Relaxed structures from a DFT study of randomly placed Zr vacancies in Al3Zr (Pm-3m); 5.8 per 100 lattice sites, or 23% of the Zr sites

They can include metastable forms, forms that only their symmetry keeps from distorting, and reference structures, such as a clean host or a free molecule. Many lattices were held, and may come from another functional. Learned potentials proposed many of the starting structures, and made any amorphous part.

A periodic cell (156 Al and 40 Zr atoms), relaxed in PBEsol with the lattice free:
196
Lattice="0.0014 -12.1357 -8.0831 -0.0144 -8.0929 12.1282 -16.1579 -0.0076 0.0141" pbc="T T T"
Zr -0.009 -12.129 -8.073
Al -14.138 -12.156 -6.074
Al -10.063 -12.114 -6.073
Al -12.087 -10.097 -6.064
Al -4.067 -10.058 -6.092
Al -0.037 -10.113 -6.068
Al -8.053 -9.996 -6.08
Al -6.002 -12.12 -6.002
Al -2.104 -12.135 -6.02
Al -2.067 -14.124 -4.051
Al -2.107 -10.165 -4.053
Al -6.07 -10.075 -4.062
Al -10.016 -10.015 -4.051
Zr -0.02 -8.09 -4.058
Al -14.14 -14.186 -4.043
Al -10.099 -14.179 -4.03
Al -6.008 -14.116 -4.029
Zr -16.152 -12.136 -4.037
Zr -12.102 -12.14 -4.049
Zr -8.091 -12.137 -4.043
Al -14.129 -10.112 -4.025
Zr -12.139 -8.097 -4.033
Zr -4.022 -8.067 -4.028
Al -14.139 -6.086 -4.011
Al -9.969 -6.126 -4.043
Al -4.069 -14.116 -2.055
Al -6.038 -12.141 -2.064
Al -2.095 -12.142 -2.07
Al -4.072 -10.166 -2.087
Al -8.064 -10.069 -2.076
Al -6.139 -8.072 -2.127
Al -8.084 -6.093 -2.103
Al -10.018 -4.093 -2.115
Al -6.157 -4.08 -2.12
Al -6.133 -16.172 -1.979
Al -2.03 -16.177 -2.017
Al -12.097 -14.175 -2.01
Al -8.071 -14.201 -1.961
Al -0.023 -14.138 -2.037
Al -14.122 -12.131 -1.995
Al -10.075 -12.126 -1.995
Al -12.097 -10.052 -1.96
Al -0.025 -10.124 -2.028
Al -10.063 -8.085 -2.039
Al -2.036 -8.091 -2.022
Al -12.1 -6.143 -1.96
Al -4.065 -6.051 -2.043
Al -0.01 -6.036 -1.95
Al -14.189 -4.058 -1.962
Al -1.954 -4.049 -1.975
Al -10.036 -16.204 -1.949
Al -14.105 -8.11 -1.935
Zr -12.115 -16.169 0.009
Zr -4.048 -16.186 -0.011
Zr -0.032 -16.14 0
Al -14.141 -14.153 0.022
Al -9.992 -14.247 0.037
Al -6.128 -14.239 0.034
Al -2.086 -14.135 0.029
Zr -12.089 -12.151 0.019
Zr -8.069 -12.138 0.031
Zr -4.086 -12.141 0.026
Zr -0.018 -12.148 0.017
Al -2.081 -10.154 0.011
Al -14.087 -10.087 0.015
Al -6.059 -10.127 0.02
Al -10.134 -10.041 0.016
Zr -8.047 -8.126 0.015
Zr -4.064 -8.082 -0.015
Zr -0.037 -8.134 0.009
Al -10.113 -6.158 -0.015
Al -14.14 -6.088 0
Al -6.105 -6.083 -0.01
Al -1.99 -6.022 -0.001
Zr -12.089 -4.06 -0.023
Zr -4.066 -4.053 -0.014
Zr -8.08 -4.029 0.015
Al -14.189 -2.071 -0.011
Al -1.97 -2.064 -0.004
Al -10.091 -2.026 -0.046
Al -6.061 -2.019 -0.004
Zr -8.075 -0.016 0.003
Al -12.123 -18.276 1.936
Al -0.014 -18.278 1.942
Al -14.142 -16.204 2.004
Al -10.015 -16.189 2.04
Al -14.113 -12.128 2.036
Al -10.081 -12.124 2.036
Al -12.109 -10.067 2.008
Al -0.021 -10.123 2.035
Al -14.092 -8.099 1.966
Al -10.103 -8.095 2.026
Al -2.044 -8.1 2.026
Al -12.114 -6.138 1.966
Al -4.052 -6.07 2.018
Al -16.161 -6.029 1.956
Al -14.175 -4.065 1.953
Al -10.111 -4.087 2.024
Al -1.988 -4.047 1.977
Al -12.118 -2.053 2.008
Al -0.011 -2.085 1.966
Al -8.068 -2.004 2.028
Al -8.077 -18.087 2.067
Al -4.07 -18.113 2.096
Al -6.096 -16.157 2.106
Al -2.108 -16.178 2.1
Al -8.074 -14.264 2.066
Al -12.088 -14.181 2.052
Al -0.026 -14.149 2.065
Al -2.123 -12.148 2.126
Al -4.062 -10.154 2.113
Al -8.075 -10.049 2.102
Al -6.095 -8.098 2.093
Al -8.085 -6.147 2.067
Al -6.06 -4.051 2.052
Al -4.039 -1.987 2.069
Al -4.078 -14.199 2.163
Al -6.014 -12.165 2.16
Al -14.14 -18.256 4.02
Al -2.104 -18.168 4.034
Al -10.007 -18.112 4.036
Zr -16.147 -16.222 4.046
Al -9.993 -14.259 4.048
Al -2.111 -14.164 4.046
Zr -8.138 -12.091 4.045
Zr -0.009 -8.089 4.038
Zr -8.104 -4.057 4.032
Al -6.105 -18.064 4.067
Zr -12.15 -16.196 4.054
Al -14.135 -14.159 4.059
Al -6.106 -14.225 4.064
Zr -12.105 -12.153 4.079
Zr -16.135 -12.116 4.071
Al -14.116 -10.084 4.079
Al -6.071 -10.121 4.057
Al -2.074 -10.144 4.069
Al -10.064 -10.03 4.08
Zr -12.121 -8.084 4.073
Zr -4.044 -8.057 4.071
Al -10.052 -6.155 4.066
Al -14.136 -6.099 4.057
Al -6.142 -6.116 4.058
Al -1.998 -6.068 4.05
Zr -16.146 -4.074 4.066
Zr -12.126 -4.067 4.066
Zr -4.039 -4.071 4.061
Al -4.089 -14.173 5.926
Al -2.138 -16.165 5.971
Al -6.114 -16.143 6.037
Al -0.032 -14.171 6.027
Al -6.096 -12.179 6.029
Al -2.12 -12.144 5.974
Al -4.053 -10.153 6.027
Al -6.131 -8.09 6.028
Al -14.157 -16.196 6.075
Al -9.989 -16.179 6.08
Al -12.086 -14.183 6.085
Al -8.074 -14.206 6.092
Al -14.131 -12.132 6.105
Al -8.089 -10.113 6.083
Al -10.09 -8.086 6.13
Al -1.987 -8.098 6.141
Al -8.082 -6.079 6.082
Al -4.066 -6.08 6.103
Al -14.137 -4.075 6.101
Al -9.996 -12.161 6.175
Al -16.163 -10.048 6.16
Al -12.128 -10.037 6.181
Al -14.155 -8.103 6.198
Al -16.153 -6.159 6.171
Al -12.126 -6.162 6.185
Al -6.194 -14.175 8.059
Al -2.057 -14.151 8.063
Zr -12.116 -12.169 8.085
Zr -0.021 -12.176 8.068
Zr -4.062 -12.143 8.071
Al -6.123 -10.188 8.076
Al -14.167 -10.052 8.111
Al -10.088 -10.117 8.106
Al -1.987 -10.079 8.073
Zr -8.038 -8.089 8.112
Zr -4.071 -8.084 8.117
Al -14.153 -6.159 8.103
Al -1.999 -6.11 8.111
Al -10.045 -6.04 8.122
Al -6.155 -5.958 8.124
Al -8.085 -10.164 10.048
Al -12.145 -10.055 10.007
Al -14.162 -8.106 10.017
Al -10.126 -8.078 10.032
Al -16.163 -10.102 10.09
Al -4.054 -10.129 10.088
Al -6.089 -8.066 10.129
Al -1.98 -8.089 10.062
Zr -12.092 -8.091 12.123
Zr -4.077 -8.096 12.112

A periodic cell (156 Al and 40 Zr atoms), relaxed in PBEsol with the lattice free:
196
Lattice="-12.1212 -8.0683 -4.0481 -8.0783 4.0372 12.1309 -4.0474 12.1111 -8.0927" pbc="T T T"
Al -14.12 4.06 -10.18
Al -12.132 6.001 -10.157
Al -14.141 2.017 -8.096
Zr -16.161 4.042 -8.084
Zr -12.164 4.051 -8.086
Al -10.034 5.951 -8.056
Al -14.216 6.157 -8.111
Zr -12.102 8.065 -8.069
Zr -8.079 8.054 -8.093
Al -6.064 10.08 -8.11
Al -10.075 0.009 -6.076
Al -12.124 2.036 -6.081
Al -8.077 2.136 -6.073
Al -18.163 4.049 -6.073
Al -10.022 4.044 -6.061
Al -14.172 4.066 -6.062
Al -8.08 5.92 -6.057
Al -16.162 6.138 -6.119
Al -6.069 8.028 -6.076
Al -14.186 8.094 -6.086
Al -8.087 10.082 -6.07
Al -4.03 10.113 -6.081
Al -6.039 12.143 -6.065
Al -12.127 -2.076 -6.013
Al -14.215 -0.027 -6.022
Al -16.17 1.97 -6.017
Al -12.125 6.118 -6.008
Al -10.125 8.05 -6.005
Zr -12.106 0.027 -4.091
Al -18.138 1.965 -4.054
Al -10.016 2.099 -4.069
Al -6.085 2.152 -4.057
Zr -12.156 4.027 -4.064
Al -10.048 6.002 -4.08
Al -2.111 5.959 -4.055
Al -14.103 6.128 -4.063
Zr -8.063 8.083 -4.056
Zr -4.045 8.067 -4.07
Al -10.162 10.053 -4.063
Zr -8.065 12.124 -4.053
Al -10.194 -2.086 -4.027
Al -14.11 -2.031 -4.024
Zr -8.086 -0.034 -4.045
Al -14.212 1.94 -4.046
Zr -16.175 4.057 -4.038
Al -6.052 5.909 -4.044
Al -18.205 6.083 -4.039
Zr -16.178 8.072 -4.016
Al -6.052 10.085 -4.035
Al -16.145 -1.945 -2.084
Al -18.138 0.007 -2.102
Al -6.062 0.022 -2.052
Al -16.156 1.959 -2.064
Al -8.087 2.09 -2.099
Al -4.059 2.132 -2.101
Al -10.074 4.035 -2.097
Al -6.075 4.041 -2.098
Al -8.061 5.985 -2.119
Al -12.117 6.094 -2.128
Al -14.076 8.099 -2.111
Al -10.153 8.063 -2.12
Al -12.123 10.103 -2.08
Al -16.156 10.151 -2.072
Al -12.111 -5.948 -2.025
Al -14.024 -3.999 -1.993
Al -10.206 -4.028 -1.989
Al -12.122 -2.037 -1.985
Al -8.101 -2.034 -1.992
Al -14.092 -0.011 -2.011
Al -10.19 -0.005 -1.965
Al -12.119 1.968 -1.994
Al -18.186 4.041 -2.016
Al -14.141 4.026 -2.037
Al -2.034 4.043 -2.004
Al -4.069 6.003 -2.049
Al -20.222 6.102 -1.989
Al -16.167 6.073 -2.007
Al -18.248 8.094 -1.968
Al -6.001 8.053 -1.991
Al -8.098 10.08 -2.021
Al -10.177 12.116 -1.995
Al -14.051 -5.953 -0.023
Zr -16.173 -4.018 0.021
Al -14.01 -1.997 -0.018
Al -10.218 -2.038 0.001
Al -6.059 -2.033 0.013
Zr -16.169 -0.002 -0.009
Zr -8.074 0.006 -0.026
Zr -4.035 0.022 -0.002
Zr -0.021 0.007 -0.012
Al -14.063 1.93 0.003
Al -18.162 2.027 -0.013
Al -10.186 1.956 -0.009
Al -6.076 2.051 -0.02
Al -1.941 2.138 0.026
Zr -20.206 4.02 0
Zr -16.133 4.049 0.015
Zr -8.124 4.041 0.013
Zr -4.045 4.04 0.032
Zr -12.141 4.062 -0.018
Al -22.174 6.107 -0.017
Al -18.227 6.125 0.002
Al -14.136 6.094 -0.013
Al -10.117 6.067 -0.041
Al -6.013 6.095 -0.013
Zr -16.148 8.083 -0.025
Zr -12.122 8.061 -0.048
Zr -8.093 8.068 -0.024
Al -18.216 10.021 0.007
Al -14.052 10.139 -0.015
Al -10.207 10.147 -0.021
Zr -8.099 12.1 -0.018
Al -10.153 14.104 0.006
Al -16.163 -6.04 2.022
Al -14.042 -4.003 1.951
Al -16.127 -1.995 2.005
Al -12.111 -2 1.964
Al -18.177 0.004 2.017
Al -14.008 -0.014 1.981
Al -10.224 -0.024 1.967
Al -6.063 -0.007 2.017
Al -12.127 1.943 1.997
Al -20.218 2.007 2.028
Al -16.127 2.002 2.016
Al -8.128 2.003 2.004
Al -4.018 2.052 2.033
Al -22.229 4.031 2.008
Al -14.111 4.049 2.05
Al -10.162 4.045 2.028
Al -18.178 4.069 2.025
Al -6.068 4.065 2.015
Al -20.21 6.127 1.976
Al -8.105 6.089 2.012
Al -18.181 8.08 2.025
Al -12.136 10.059 2.048
Al -8.114 10.082 1.994
Al -18.17 12.059 2.037
Al -14.067 12.086 1.986
Al -10.173 12.109 1.982
Al -12.122 14.091 1.961
Al -8.093 -2.083 2.067
Al -12.146 6.137 2.099
Al -16.129 6.163 2.097
Al -14.116 8.082 2.088
Al -10.177 8.08 2.052
Al -16.119 9.975 2.1
Zr -16.148 -4.006 4.033
Al -10.151 -1.971 3.998
Al -14.042 -1.939 4.037
Zr -16.151 -0.006 4.033
Zr -8.086 0.01 4.002
Al -14.046 1.924 4.033
Al -10.194 1.915 4.019
Al -6.075 2.02 4.049
Zr -20.203 4.033 4.039
Zr -16.145 4.023 4.037
Zr -8.106 4.05 4.022
Al -6.064 6.063 4.029
Al -14.143 6.196 4.049
Zr -8.08 8.093 4.031
Al -14.126 9.945 4.048
Al -18.177 -2.02 4.07
Zr -20.187 0.002 4.052
Al -18.183 2.022 4.051
Zr -12.125 4.034 4.066
Al -10.196 6.148 4.058
Al -18.109 6.154 4.059
Al -10.212 10.015 4.051
Zr -12.13 12.114 4.063
Al -14.089 -0.02 6.029
Al -10.086 -0.005 6.047
Al -12.114 1.943 6.035
Al -18.142 -4.023 6.116
Al -16.153 -2.047 6.136
Al -20.201 -1.945 6.13
Al -18.207 -0.004 6.144
Al -16.146 1.99 6.061
Al -8.1 1.963 6.1
Al -14.131 4.046 6.062
Al -10.137 4.037 6.065
Al -6.083 4.04 6.08
Al -8.108 6.084 6.056
Al -12.142 6.204 6.074
Al -14.167 8.054 6.065
Al -10.191 8.077 6.063
Al -12.136 9.935 6.068
Al -18.201 -1.983 8.108
Zr -16.141 0.017 8.12
Zr -12.098 -0.037 8.113
Al -10.049 1.948 8.091
Al -14.111 2.008 8.085
Zr -12.123 4.052 8.09
Zr -8.108 4.056 8.069
Al -10.193 6.167 8.069
Al -12.097 2.007 10.102
Al -10.098 4.074 10.093

A periodic cell (156 Al and 40 Zr atoms), relaxed in PBEsol with the lattice free:
196
Lattice="-4.0423 12.1402 0.0036 -0.0001 -0.0049 -16.1483 -16.15 -4.0402 -0.0013" pbc="T T T"
Zr -16.131 -4.035 -16.144
Al -10.251 -2 -16.146
Zr -4.042 0.016 -16.111
Al -10.15 1.993 -16.12
Al -2.012 2.014 -16.143
Al -6.136 2.105 -16.132
Zr -12.136 4.085 -16.138
Al -10.012 6.009 -16.124
Al -6.148 6 -16.13
Zr -4.055 8.082 -16.138
Al -10.087 10.123 -16.141
Al -6.067 10.129 -16.131
Al -14.284 8.095 -14.261
Al -12.132 -1.965 -14.163
Al -14.054 -0.013 -14.179
Al -10.226 0.007 -14.163
Al -12.14 1.941 -14.15
Al -16.115 1.97 -14.151
Al -18.053 4.04 -14.231
Al -14.24 4.041 -14.248
Al -16.157 6.062 -14.24
Al -12.139 6.069 -14.154
Al -18.029 8.105 -14.241
Al -4.008 10.102 -14.155
Al -8.113 -2.022 -14.148
Al -16.087 -1.932 -14.082
Al -6.091 0.019 -14.124
Al -1.995 0.017 -14.105
Al -8.112 2.109 -14.147
Al -4.043 2.077 -14.124
Al -10.018 4.04 -14.121
Al -1.932 4.038 -14.092
Al -6.174 4.058 -14.128
Al -8.084 6.021 -14.075
Al -4.022 6.051 -14.122
Al -10.02 8.083 -14.061
Al -8.079 10.067 -14.06
Al -6.15 8.077 -14.047
Al -14.086 -1.891 -12.153
Al -10.212 -1.939 -12.156
Al -14.114 1.875 -12.163
Al -10.132 2.016 -12.191
Al -14.167 6.066 -12.153
Zr -12.158 8.094 -12.154
Zr -8.086 -0.021 -12.128
Zr -4.058 0.033 -12.125
Al -18.074 1.957 -12.13
Al -6.171 2.124 -12.147
Al -1.929 2.084 -12.123
Zr -16.14 4.03 -12.115
Zr -4.021 4.048 -12.114
Zr -12.159 4.066 -12.141
Al -10.01 6.04 -12.141
Al -18.136 6.063 -12.148
Al -6.161 6.053 -12.127
Zr -20.143 8.093 -12.142
Zr -16.148 8.073 -12.092
Zr -4.011 8.088 -12.136
Al -10.063 10.061 -12.126
Al -6.092 10.081 -12.119
Al -16.107 -1.943 -10.173
Al -12.137 -1.931 -10.176
Al -14.127 0.002 -10.177
Al -10.158 0.011 -10.177
Al -16.107 1.912 -10.171
Al -12.132 1.96 -10.208
Al -8.104 2.072 -10.18
Al -10.046 4.047 -10.206
Al -6.146 4.058 -10.171
Al -8.092 6.061 -10.2
Al -10.041 8.077 -10.186
Al -6.134 8.07 -10.187
Al -8.079 10.059 -10.168
Al -6.08 0.005 -10.123
Al -1.989 0.011 -10.133
Al -4.042 2.055 -10.117
Al -18.156 4.02 -10.104
Al -14.122 4.016 -10.124
Al -1.955 4.042 -10.131
Al -16.147 6.055 -10.092
Al -12.126 6.075 -10.125
Al -4.037 6.057 -10.134
Al -18.17 8.116 -10.124
Al -14.139 8.105 -10.108
Al -12.132 10.111 -10.119
Al -4.029 10.103 -10.109
Al -14.093 -1.994 -8.057
Al -10.134 -2.005 -8.071
Zr -12.108 0.019 -8.066
Zr -8.095 -0.009 -8.08
Zr -4.035 0.013 -8.109
Al -18.138 2.017 -8.066
Al -14.121 1.996 -8.054
Al -10.122 2.015 -8.083
Al -6.072 2.02 -8.082
Al -2.002 2.021 -8.075
Zr -16.127 4.016 -8.087
Zr -12.128 4.054 -8.079
Zr -4.046 4.058 -8.073
Al -18.135 6.058 -8.059
Al -14.159 6.07 -8.06
Al -10.092 6.071 -8.088
Al -6.089 6.067 -8.089
Zr -20.148 8.096 -8.068
Zr -16.157 8.104 -8.107
Zr -12.139 8.104 -8.058
Zr -8.083 8.101 -8.067
Zr -4.036 8.085 -8.075
Al -10.095 10.122 -8.077
Al -6.066 10.121 -8.084
Zr -16.134 -0.015 -8.024
Zr -8.099 4.02 -8.049
Al -16.113 -2.047 -6.009
Al -12.108 -2.03 -5.972
Al -8.111 -2.01 -6.007
Al -10.19 -0.007 -5.954
Al -6.021 0.002 -6.003
Al -2.044 -0.001 -6.014
Al -12.132 1.995 -5.962
Al -8.104 1.986 -6.021
Al -4.039 1.963 -5.996
Al -16.126 2.07 -5.957
Al -10.135 4.037 -6.035
Al -6.049 4.03 -6.035
Al -2.012 4.038 -6.022
Al -18.078 4.062 -5.967
Al -16.143 6.067 -5.975
Al -12.145 6.078 -6.024
Al -8.088 6.072 -6.049
Al -4.021 6.083 -6.04
Al -10.109 8.108 -6.036
Al -6.059 8.106 -6.045
Al -4.007 10.126 -6.014
Al -8.083 10.194 -5.999
Al -14.026 -0.013 -5.917
Al -14.21 4.055 -5.936
Al -18.042 8.092 -5.941
Al -14.255 8.098 -5.935
Al -13.958 -2.036 -4.006
Al -10.249 -2.028 -4.001
Zr -16.14 -0.035 -4.02
Zr -8.1 -0.002 -4.008
Al -10.201 1.95 -3.967
Al -2.071 1.949 -4.023
Al -14.115 2.024 -3.96
Al -6.023 1.98 -4.008
Al -18.072 2.116 -3.997
Zr -8.104 4.036 -4.032
Zr -12.119 4.086 -4.004
Zr -4.027 4.058 -4.024
Al -18.012 6.071 -4.009
Al -14.291 6.075 -4.001
Al -10.097 6.067 -4.003
Al -6.072 6.054 -4.008
Zr -20.157 8.088 -4.011
Zr -12.13 8.085 -3.999
Zr -8.078 8.097 -4.032
Zr -4.048 8.092 -4.017
Al -10.062 10.181 -4.017
Al -6.103 10.181 -4.026
Al -2.054 0.005 -2.054
Al -8.086 10.198 -2.07
Al -16.097 -2.05 -2.031
Al -12.101 -2.024 -1.993
Al -8.118 -2.008 -2.018
Al -13.974 -0.003 -2.023
Al -10.251 0.012 -1.974
Al -6.024 0.022 -2.047
Al -12.129 1.978 -1.976
Al -4.05 1.982 -2.049
Al -16.127 2.103 -2.015
Al -14.265 4.047 -2.001
Al -6.11 4.04 -1.962
Al -2.003 4.042 -2.034
Al -18.033 4.058 -2.008
Al -16.163 6.059 -1.998
Al -12.141 6.074 -1.988
Al -4.035 6.09 -1.995
Al -17.976 8.086 -1.99
Al -14.315 8.103 -1.994
Al -10.089 8.105 -2.006
Al -6.074 8.096 -2.007
Al -4.005 10.127 -2.009
Al -8.102 2.061 -1.94
Al -10.066 4.037 -1.925
Al -8.078 6.013 -1.946
Zr -16.159 -0.039 -0.055
Al -13.974 -1.997 -0.01
Zr -8.075 -0.015 0.001
Al -14.123 1.989 -0.042
Al -18.057 2.107 -0.025
Zr -4.015 4.072 -0.002
Al -18.049 6.076 -0.011
Al -14.269 6.082 -0.01
Zr -12.119 8.109 -0.004
Zr -8.074 8.125 -0.008
